Relaxed surfaces of Ba2CuIrO6 (I4/m)

Miller indices refer to the conventional cell with roughly a = 5.6 Å, c = 8.9 Å. A slab's termination, or an adsorbate's site, needn't be the most stable one. Unless it was free, the lattice is the bulk crystal's, which may come from another functional.

A (110) slab (12 Ba, 6 Cu, 6 Ir and 36 O atoms), relaxed in r2SCAN:
60
Lattice="5.8541 0 0 -1.255 11.6325 0 0 0 27.534" pbc="T T F"
O 5.215 5.702 7.884
O 4.589 11.518 7.884
Ba 5.451 2.874 8.09
Ba 4.824 8.69 8.09
O 1.278 1.532 9.591
O 0.651 7.349 9.592
Ir -0.597 5.806 9.732
Ir -1.225 11.623 9.732
O 4.462 1.232 9.806
O 4.022 4.187 9.816
O 0.837 4.405 9.823
O 3.835 7.048 9.807
O 3.395 10.003 9.816
O 0.209 10.222 9.824
Cu 2.412 3.148 9.97
Cu 1.785 8.964 9.971
Ba 2.929 0.035 11.729
O 0.088 0.059 11.733
O -0.539 5.874 11.733
Ba 2.301 5.851 11.729
Ba 5.516 2.883 11.847
Ba 4.889 8.699 11.847
O 2.544 2.711 11.859
O 1.917 8.527 11.859
O 3.932 4.335 13.634
O 3.305 10.151 13.634
O 1.193 4.216 13.709
O 0.566 10.032 13.709
O 4.033 1.596 13.806
Ir 2.621 2.908 13.764
Cu -0.606 5.8 13.751
O 3.405 7.412 13.806
Ir 1.994 8.725 13.764
Cu -1.234 11.617 13.751
O 1.297 1.47 13.945
O 0.67 7.286 13.945
Ba -0.267 2.89 15.691
O 2.639 3.075 15.681
Ba -0.894 8.706 15.691
O 2.011 8.892 15.681
O 5.085 5.745 15.811
Ba 2.289 5.783 15.818
Ba 1.661 11.599 15.818
O 4.457 11.561 15.811
Cu 2.84 2.699 17.554
Cu 2.213 8.515 17.554
O 1.239 1.572 17.692
O 0.756 4.531 17.707
O 0.611 7.389 17.692
O 0.128 10.347 17.707
O 4.399 1.383 17.752
Ir 5.202 5.797 17.794
O 3.772 7.2 17.752
Ir 4.574 11.613 17.794
O 3.948 4.247 17.986
O 3.32 10.064 17.986
Ba -0.183 2.897 19.453
Ba -0.811 8.713 19.453
O 0.043 0.1 19.642
O -0.584 5.916 19.643

A (110) slab with H2O added as an adsorbate (24 Ba, 12 Cu, 2 H, 12 Ir and 73 O atoms), relaxed in r2SCAN with the first 68 atoms held:
123
Lattice="-11.7082 0 0 -4.5991 -11.6325 0 0 0 27.534" pbc="T T F"
O -11.092 -5.93 6.634
O -5.238 -5.93 6.634
O -11.719 -0.115 6.634
O -5.865 -0.115 6.634
Ba -10.856 -8.758 6.84
Ba -5.002 -8.758 6.84
Ba -11.483 -2.942 6.84
Ba -5.629 -2.942 6.84
O -15.029 -10.1 8.341
O -9.175 -10.1 8.341
O -9.802 -4.284 8.342
O -3.948 -4.284 8.342
Ir -11.051 -5.827 8.482
Ir -5.197 -5.827 8.482
Ir -11.678 -0.01 8.482
Ir -5.824 -0.01 8.482
O -11.845 -10.401 8.556
O -5.991 -10.401 8.556
O -12.285 -7.446 8.566
O -6.431 -7.446 8.566
O -9.617 -7.227 8.573
O -3.763 -7.227 8.573
O -12.472 -4.585 8.557
O -6.618 -4.585 8.557
O -7.058 -1.629 8.566
O -1.204 -1.629 8.566
O -10.244 -1.411 8.574
O -4.39 -1.411 8.574
Cu -13.896 -8.485 8.72
Cu -8.041 -8.485 8.72
Cu -8.669 -2.669 8.721
Cu -2.814 -2.669 8.721
O -16.219 -11.574 10.483
Ba -13.379 -11.597 10.479
O -10.365 -11.574 10.483
Ba -7.525 -11.597 10.479
O -10.992 -5.758 10.483
Ba -8.152 -5.781 10.479
O -5.138 -5.758 10.483
Ba -2.298 -5.781 10.479
O -13.763 -8.922 10.609
O -7.909 -8.922 10.609
Ba -10.791 -8.749 10.597
Ba -4.937 -8.749 10.597
O -8.536 -3.106 10.609
O -2.682 -3.106 10.609
Ba -11.419 -2.933 10.597
Ba -5.565 -2.933 10.597
O -12.375 -7.297 12.384
O -6.521 -7.297 12.384
O -7.148 -1.481 12.384
O -1.294 -1.481 12.384
Ir -13.686 -8.724 12.514
Ir -7.832 -8.724 12.514
O -9.26 -7.417 12.459
O -3.406 -7.417 12.459
Cu -11.06 -5.832 12.501
Cu -5.205 -5.832 12.501
Ir -8.46 -2.908 12.514
Ir -2.606 -2.908 12.514
O -9.887 -1.601 12.459
O -4.033 -1.601 12.459
Cu -11.687 -0.016 12.501
Cu -5.833 -0.016 12.501
O -12.275 -10.036 12.556
O -6.421 -10.036 12.556
O -12.902 -4.22 12.556
O -7.048 -4.22 12.556
O -15.018 -10.152 12.704
O -9.169 -10.152 12.704
O -9.809 -4.333 12.666
O -3.957 -4.335 12.658
Ba -2.368 -5.65 14.449
O -8.377 -2.857 14.429
Ba -5.571 -2.934 14.444
O -2.529 -2.88 14.419
Ba -10.772 -8.785 14.478
Ba -4.905 -8.806 14.502
O -13.611 -8.678 14.476
O -7.737 -8.683 14.457
Ba -8.229 -5.641 14.456
Ba -11.427 -2.915 14.452
O -6.012 -0.245 14.544
Ba -7.576 -11.58 14.559
Ba -13.465 -11.546 14.627
O -11.002 -6.027 14.573
O -5.126 -6.043 14.586
O -0.122 -0.178 14.563
Cu -13.762 -7.966 16.221
Cu -7.9 -7.987 16.19
O -9.278 -10.311 16.332
O -6.583 -4.689 16.44
Cu -8.674 -2.687 16.351
Cu -2.839 -2.696 16.358
O -4.433 -1.528 16.427
O -15.188 -10.289 16.503
O -12.454 -4.702 16.452
O -9.792 -4.292 16.494
O -3.918 -4.317 16.512
O -10.305 -1.502 16.468
Ir -5.874 -0.119 16.527
O -11.878 -10.514 16.568
O -6.114 -10.53 16.572
O -9.484 -7.193 16.617
Ir -10.993 -5.864 16.572
Ir -5.134 -5.871 16.582
Ir -0.055 -0.129 16.577
O -12.041 -7.529 16.694
O -6.203 -7.524 16.689
O -3.646 -7.218 16.684
O -7.12 -1.712 16.729
O -1.268 -1.747 16.662
H -7.367 -10.485 17.897
Ba -10.54 -8.961 18.248
Ba -11.442 -3.032 18.24
Ba -5.565 -3.022 18.237
Ba -4.908 -8.992 18.304
O -10.951 -5.774 18.418
O -5.133 -5.771 18.429
O -11.694 -0.171 18.433
O -5.63 -0.105 18.402
H -8.542 -10.968 18.737
O -7.828 -10.288 18.749

A (110) slab (24 Ba, 12 Cu, 12 Ir and 72 O atoms), relaxed in r2SCAN with the first 68 atoms held:
120
Lattice="-11.7082 0 0 -4.5991 -11.6325 0 0 0 27.534" pbc="T T F"
O -11.092 -5.93 6.634
O -5.238 -5.93 6.634
O -11.719 -0.115 6.634
O -5.865 -0.115 6.634
Ba -10.856 -8.758 6.84
Ba -5.002 -8.758 6.84
Ba -11.483 -2.942 6.84
Ba -5.629 -2.942 6.84
O -15.029 -10.1 8.341
O -9.175 -10.1 8.341
O -9.802 -4.284 8.342
O -3.948 -4.284 8.342
Ir -11.051 -5.827 8.482
Ir -5.197 -5.827 8.482
Ir -11.678 -0.01 8.482
Ir -5.824 -0.01 8.482
O -11.845 -10.401 8.556
O -5.991 -10.401 8.556
O -12.285 -7.446 8.566
O -6.431 -7.446 8.566
O -9.617 -7.227 8.573
O -3.763 -7.227 8.573
O -12.472 -4.585 8.557
O -6.618 -4.585 8.557
O -7.058 -1.629 8.566
O -1.204 -1.629 8.566
O -10.244 -1.411 8.574
O -4.39 -1.411 8.574
Cu -13.896 -8.485 8.72
Cu -8.041 -8.485 8.72
Cu -8.669 -2.669 8.721
Cu -2.814 -2.669 8.721
O -16.219 -11.574 10.483
Ba -13.379 -11.597 10.479
O -10.365 -11.574 10.483
Ba -7.525 -11.597 10.479
O -10.992 -5.758 10.483
Ba -8.152 -5.781 10.479
O -5.138 -5.758 10.483
Ba -2.298 -5.781 10.479
O -13.763 -8.922 10.609
O -7.909 -8.922 10.609
Ba -10.791 -8.749 10.597
Ba -4.937 -8.749 10.597
O -8.536 -3.106 10.609
O -2.682 -3.106 10.609
Ba -11.419 -2.933 10.597
Ba -5.565 -2.933 10.597
O -12.375 -7.297 12.384
O -6.521 -7.297 12.384
O -7.148 -1.481 12.384
O -1.294 -1.481 12.384
Ir -13.686 -8.724 12.514
Ir -7.832 -8.724 12.514
O -9.26 -7.417 12.459
O -3.406 -7.417 12.459
Cu -11.06 -5.832 12.501
Cu -5.205 -5.832 12.501
Ir -8.46 -2.908 12.514
Ir -2.606 -2.908 12.514
O -9.887 -1.601 12.459
O -4.033 -1.601 12.459
Cu -11.687 -0.016 12.501
Cu -5.833 -0.016 12.501
O -12.275 -10.036 12.556
O -6.421 -10.036 12.556
O -12.902 -4.22 12.556
O -7.048 -4.22 12.556
O -15.01 -10.162 12.696
O -9.156 -10.162 12.695
O -9.783 -4.346 12.696
O -3.929 -4.346 12.694
Ba -10.719 -8.742 14.441
Ba -4.865 -8.743 14.441
O -13.667 -8.555 14.43
O -7.814 -8.558 14.43
Ba -11.346 -2.926 14.442
Ba -5.493 -2.927 14.44
O -8.44 -2.74 14.431
O -2.588 -2.741 14.43
Ba -14.017 -5.85 14.568
O -11.222 -5.889 14.563
O -5.369 -5.889 14.56
Ba -8.164 -5.85 14.571
O -5.997 -0.074 14.561
O -0.14 -0.072 14.562
Ba -8.792 -0.033 14.57
Ba -2.937 -0.034 14.569
Cu -13.466 -8.935 16.305
Cu -7.611 -8.936 16.305
Cu -8.241 -3.116 16.305
Cu -2.386 -3.118 16.305
O -15.066 -10.062 16.444
O -9.215 -10.06 16.44
O -9.841 -4.244 16.443
O -3.987 -4.245 16.441
O -11.906 -10.25 16.502
O -6.054 -10.248 16.502
O -9.697 -7.101 16.459
O -3.843 -7.102 16.455
Ir -11.106 -5.837 16.546
Ir -5.25 -5.836 16.543
O -12.535 -4.433 16.502
O -6.68 -4.432 16.501
O -10.325 -1.286 16.459
O -4.47 -1.287 16.456
Ir -5.878 -0.021 16.543
Ir -0.025 -0.02 16.545
O -12.357 -7.388 16.738
O -6.507 -7.385 16.736
O -7.135 -1.567 16.74
O -1.28 -1.568 16.737
Ba -10.635 -8.74 18.204
Ba -4.783 -8.733 18.202
Ba -11.262 -2.92 18.204
Ba -5.411 -2.92 18.202
O -16.265 -11.532 18.393
O -10.406 -11.533 18.392
O -11.038 -5.715 18.393
O -5.182 -5.718 18.392

A (110) slab with NH3 added as an adsorbate (24 Ba, 12 Cu, 3 H, 12 Ir, 1 N and 72 O atoms), relaxed in r2SCAN with the first 68 atoms held:
124
Lattice="-11.7082 0 0 -4.5991 -11.6325 0 0 0 27.534" pbc="T T F"
O -11.092 -5.93 6.634
O -5.238 -5.93 6.634
O -11.719 -0.115 6.634
O -5.865 -0.115 6.634
Ba -10.856 -8.758 6.84
Ba -5.002 -8.758 6.84
Ba -11.483 -2.942 6.84
Ba -5.629 -2.942 6.84
O -15.029 -10.1 8.341
O -9.175 -10.1 8.341
O -9.802 -4.284 8.342
O -3.948 -4.284 8.342
Ir -11.051 -5.827 8.482
Ir -5.197 -5.827 8.482
Ir -11.678 -0.01 8.482
Ir -5.824 -0.01 8.482
O -11.845 -10.401 8.556
O -5.991 -10.401 8.556
O -12.285 -7.446 8.566
O -6.431 -7.446 8.566
O -9.617 -7.227 8.573
O -3.763 -7.227 8.573
O -12.472 -4.585 8.557
O -6.618 -4.585 8.557
O -7.058 -1.629 8.566
O -1.204 -1.629 8.566
O -10.244 -1.411 8.574
O -4.39 -1.411 8.574
Cu -13.896 -8.485 8.72
Cu -8.041 -8.485 8.72
Cu -8.669 -2.669 8.721
Cu -2.814 -2.669 8.721
O -16.219 -11.574 10.483
Ba -13.379 -11.597 10.479
O -10.365 -11.574 10.483
Ba -7.525 -11.597 10.479
O -10.992 -5.758 10.483
Ba -8.152 -5.781 10.479
O -5.138 -5.758 10.483
Ba -2.298 -5.781 10.479
O -13.763 -8.922 10.609
O -7.909 -8.922 10.609
Ba -10.791 -8.749 10.597
Ba -4.937 -8.749 10.597
O -8.536 -3.106 10.609
O -2.682 -3.106 10.609
Ba -11.419 -2.933 10.597
Ba -5.565 -2.933 10.597
O -12.375 -7.297 12.384
O -6.521 -7.297 12.384
O -7.148 -1.481 12.384
O -1.294 -1.481 12.384
Ir -13.686 -8.724 12.514
Ir -7.832 -8.724 12.514
O -9.26 -7.417 12.459
O -3.406 -7.417 12.459
Cu -11.06 -5.832 12.501
Cu -5.205 -5.832 12.501
Ir -8.46 -2.908 12.514
Ir -2.606 -2.908 12.514
O -9.887 -1.601 12.459
O -4.033 -1.601 12.459
Cu -11.687 -0.016 12.501
Cu -5.833 -0.016 12.501
O -12.275 -10.036 12.556
O -6.421 -10.036 12.556
O -12.902 -4.22 12.556
O -7.048 -4.22 12.556
O -15.028 -10.151 12.673
O -9.167 -10.15 12.704
O -9.81 -4.332 12.673
O -3.945 -4.333 12.669
O -13.607 -8.681 14.426
Ba -11.438 -2.905 14.445
O -8.386 -2.863 14.428
O -2.524 -2.85 14.428
Ba -10.79 -8.78 14.473
O -7.766 -8.677 14.472
Ba -4.915 -8.746 14.464
Ba -2.328 -5.773 14.521
Ba -8.236 -5.622 14.476
Ba -5.558 -2.925 14.451
Ba -13.43 -11.577 14.559
Ba -7.607 -11.549 14.6
O -11.051 -6.009 14.58
O -5.183 -5.963 14.556
O -11.706 -0.162 14.56
O -5.936 -0.186 14.568
Cu -7.977 -7.957 16.19
Cu -2.811 -2.673 16.329
O -5.981 -10.438 16.445
Cu -13.874 -8.482 16.375
Cu -8.706 -2.685 16.351
O -11.906 -10.461 16.503
O -9.265 -10.299 16.527
O -15.037 -10.153 16.54
O -3.683 -7.248 16.469
O -6.582 -4.67 16.457
O -12.491 -4.62 16.451
O -9.83 -4.325 16.519
O -3.907 -4.293 16.533
O -10.265 -1.46 16.502
O -4.444 -1.492 16.501
O -12.263 -7.49 16.649
O -9.611 -7.237 16.631
Ir -11.099 -5.869 16.569
Ir -5.119 -5.857 16.554
O -1.238 -1.642 16.644
Ir -5.908 -0.108 16.574
Ir -11.693 -0.048 16.551
O -6.269 -7.471 16.657
O -7.129 -1.718 16.663
H -7.922 -10.561 18.081
Ba -10.755 -8.916 18.228
Ba -11.444 -2.998 18.218
Ba -5.597 -3.034 18.227
Ba -4.97 -8.861 18.289
O -11.074 -5.806 18.418
O -5.07 -5.829 18.404
O -11.688 -0.063 18.414
O -5.863 -0.122 18.436
H -6.656 -11.204 18.842
N -7.413 -10.526 18.971
H -8.045 -10.947 19.646

A (110) slab with NH3 added as an adsorbate (24 Ba, 12 Cu, 3 H, 12 Ir, 1 N and 72 O atoms), relaxed in r2SCAN with the first 68 atoms held:
124
Lattice="-11.7082 0 0 -4.5991 -11.6325 0 0 0 27.534" pbc="T T F"
O -11.092 -5.93 6.634
O -5.238 -5.93 6.634
O -11.719 -0.115 6.634
O -5.865 -0.115 6.634
Ba -10.856 -8.758 6.84
Ba -5.002 -8.758 6.84
Ba -11.483 -2.942 6.84
Ba -5.629 -2.942 6.84
O -15.029 -10.1 8.341
O -9.175 -10.1 8.341
O -9.802 -4.284 8.342
O -3.948 -4.284 8.342
Ir -11.051 -5.827 8.482
Ir -5.197 -5.827 8.482
Ir -11.678 -0.01 8.482
Ir -5.824 -0.01 8.482
O -11.845 -10.401 8.556
O -5.991 -10.401 8.556
O -12.285 -7.446 8.566
O -6.431 -7.446 8.566
O -9.617 -7.227 8.573
O -3.763 -7.227 8.573
O -12.472 -4.585 8.557
O -6.618 -4.585 8.557
O -7.058 -1.629 8.566
O -1.204 -1.629 8.566
O -10.244 -1.411 8.574
O -4.39 -1.411 8.574
Cu -13.896 -8.485 8.72
Cu -8.041 -8.485 8.72
Cu -8.669 -2.669 8.721
Cu -2.814 -2.669 8.721
O -16.219 -11.574 10.483
Ba -13.379 -11.597 10.479
O -10.365 -11.574 10.483
Ba -7.525 -11.597 10.479
O -10.992 -5.758 10.483
Ba -8.152 -5.781 10.479
O -5.138 -5.758 10.483
Ba -2.298 -5.781 10.479
O -13.763 -8.922 10.609
O -7.909 -8.922 10.609
Ba -10.791 -8.749 10.597
Ba -4.937 -8.749 10.597
O -8.536 -3.106 10.609
O -2.682 -3.106 10.609
Ba -11.419 -2.933 10.597
Ba -5.565 -2.933 10.597
O -12.375 -7.297 12.384
O -6.521 -7.297 12.384
O -7.148 -1.481 12.384
O -1.294 -1.481 12.384
Ir -13.686 -8.724 12.514
Ir -7.832 -8.724 12.514
O -9.26 -7.417 12.459
O -3.406 -7.417 12.459
Cu -11.06 -5.832 12.501
Cu -5.205 -5.832 12.501
Ir -8.46 -2.908 12.514
Ir -2.606 -2.908 12.514
O -9.887 -1.601 12.459
O -4.033 -1.601 12.459
Cu -11.687 -0.016 12.501
Cu -5.833 -0.016 12.501
O -12.275 -10.036 12.556
O -6.421 -10.036 12.556
O -12.902 -4.22 12.556
O -7.048 -4.22 12.556
O -15.018 -10.151 12.7
O -9.169 -10.151 12.698
O -9.812 -4.334 12.664
O -3.957 -4.334 12.658
Ba -2.369 -5.65 14.45
O -8.389 -2.867 14.424
Ba -5.577 -2.92 14.445
O -2.535 -2.877 14.422
Ba -10.767 -8.796 14.486
Ba -4.904 -8.8 14.489
O -13.61 -8.682 14.473
O -7.752 -8.692 14.46
Ba -8.233 -5.641 14.455
Ba -11.43 -2.915 14.451
Ba -13.46 -11.555 14.614
Ba -7.596 -11.575 14.575
O -11.003 -6.039 14.582
O -5.126 -6.034 14.575
O -5.967 -0.212 14.552
O -0.083 -0.202 14.557
Cu -13.765 -7.979 16.218
Cu -7.916 -7.988 16.189
O -9.263 -10.318 16.445
O -6.592 -4.689 16.432
Cu -8.704 -2.678 16.36
Cu -2.848 -2.688 16.357
O -11.883 -10.498 16.543
O -6.069 -10.505 16.498
O -15.153 -10.3 16.509
O -12.46 -4.702 16.45
O -9.799 -4.302 16.496
O -3.928 -4.314 16.513
O -10.308 -1.514 16.495
O -4.447 -1.526 16.468
O -9.494 -7.202 16.641
Ir -11 -5.868 16.579
Ir -5.139 -5.866 16.569
Ir -5.893 -0.119 16.552
Ir -0.046 -0.115 16.568
O -12.052 -7.531 16.707
O -6.212 -7.518 16.66
O -3.652 -7.217 16.663
O -7.13 -1.721 16.671
O -1.277 -1.73 16.655
H -7.316 -10.686 18.025
Ba -11.465 -3.034 18.236
Ba -5.609 -3.035 18.232
Ba -10.572 -8.966 18.264
Ba -4.919 -8.958 18.276
O -10.97 -5.77 18.426
O -5.143 -5.786 18.419
O -11.739 -0.14 18.433
O -5.778 -0.147 18.426
H -8.566 -11.091 18.936
N -7.679 -10.573 18.98
H -7.064 -11.15 19.549

A (110) slab (24 Ba, 12 Cu, 12 Ir and 72 O atoms), relaxed in r2SCAN with the first 68 atoms held:
120
Lattice="-11.7082 0 0 -4.5991 -11.6325 0 0 0 27.534" pbc="T T F"
O -11.092 -5.93 6.634
O -5.238 -5.93 6.634
O -11.719 -0.115 6.634
O -5.865 -0.115 6.634
Ba -10.856 -8.758 6.84
Ba -5.002 -8.758 6.84
Ba -11.483 -2.942 6.84
Ba -5.629 -2.942 6.84
O -15.029 -10.1 8.341
O -9.175 -10.1 8.341
O -9.802 -4.284 8.342
O -3.948 -4.284 8.342
Ir -11.051 -5.827 8.482
Ir -5.197 -5.827 8.482
Ir -11.678 -0.01 8.482
Ir -5.824 -0.01 8.482
O -11.845 -10.401 8.556
O -5.991 -10.401 8.556
O -12.285 -7.446 8.566
O -6.431 -7.446 8.566
O -9.617 -7.227 8.573
O -3.763 -7.227 8.573
O -12.472 -4.585 8.557
O -6.618 -4.585 8.557
O -7.058 -1.629 8.566
O -1.204 -1.629 8.566
O -10.244 -1.411 8.574
O -4.39 -1.411 8.574
Cu -13.896 -8.485 8.72
Cu -8.041 -8.485 8.72
Cu -8.669 -2.669 8.721
Cu -2.814 -2.669 8.721
O -16.219 -11.574 10.483
Ba -13.379 -11.597 10.479
O -10.365 -11.574 10.483
Ba -7.525 -11.597 10.479
O -10.992 -5.758 10.483
Ba -8.152 -5.781 10.479
O -5.138 -5.758 10.483
Ba -2.298 -5.781 10.479
O -13.763 -8.922 10.609
O -7.909 -8.922 10.609
Ba -10.791 -8.749 10.597
Ba -4.937 -8.749 10.597
O -8.536 -3.106 10.609
O -2.682 -3.106 10.609
Ba -11.419 -2.933 10.597
Ba -5.565 -2.933 10.597
O -12.375 -7.297 12.384
O -6.521 -7.297 12.384
O -7.148 -1.481 12.384
O -1.294 -1.481 12.384
Ir -13.686 -8.724 12.514
Ir -7.832 -8.724 12.514
O -9.26 -7.417 12.459
O -3.406 -7.417 12.459
Cu -11.06 -5.832 12.501
Cu -5.205 -5.832 12.501
Ir -8.46 -2.908 12.514
Ir -2.606 -2.908 12.514
O -9.887 -1.601 12.459
O -4.033 -1.601 12.459
Cu -11.687 -0.016 12.501
Cu -5.833 -0.016 12.501
O -12.275 -10.036 12.556
O -6.421 -10.036 12.556
O -12.902 -4.22 12.556
O -7.048 -4.22 12.556
O -15.029 -10.151 12.677
O -9.164 -10.15 12.708
O -9.811 -4.332 12.671
O -3.944 -4.335 12.674
O -13.601 -8.673 14.422
Ba -11.441 -2.9 14.444
O -8.387 -2.868 14.428
O -2.519 -2.847 14.429
Ba -10.785 -8.78 14.47
Ba -4.914 -8.752 14.465
O -7.76 -8.67 14.475
Ba -2.325 -5.771 14.526
Ba -8.236 -5.625 14.473
Ba -5.556 -2.925 14.45
Ba -13.436 -11.58 14.556
Ba -7.603 -11.532 14.628
O -11.042 -6.009 14.581
O -5.176 -5.977 14.569
O -5.954 -0.197 14.554
O -11.737 -0.142 14.572
Cu -7.96 -7.948 16.199
Cu -8.7 -2.692 16.348
Cu -2.808 -2.662 16.331
Cu -13.847 -8.496 16.362
O -11.932 -10.466 16.489
O -5.979 -10.433 16.509
O -9.303 -10.288 16.492
O -15.027 -10.144 16.522
O -3.664 -7.256 16.486
O -6.576 -4.678 16.469
O -12.479 -4.619 16.452
O -9.818 -4.329 16.524
O -3.901 -4.291 16.53
O -10.267 -1.463 16.482
O -4.449 -1.489 16.488
O -12.253 -7.49 16.648
O -9.602 -7.241 16.632
Ir -11.089 -5.869 16.57
Ir -5.11 -5.856 16.564
Ir -11.694 -0.053 16.566
Ir -5.916 -0.103 16.558
O -6.252 -7.48 16.687
O -7.131 -1.724 16.662
O -1.231 -1.643 16.667
Ba -10.776 -8.94 18.21
Ba -4.842 -8.855 18.241
Ba -11.43 -2.998 18.221
Ba -5.588 -3.017 18.225
O -11.065 -5.809 18.42
O -5.046 -5.829 18.414
O -11.613 -0.053 18.42
O -5.88 -0.113 18.418
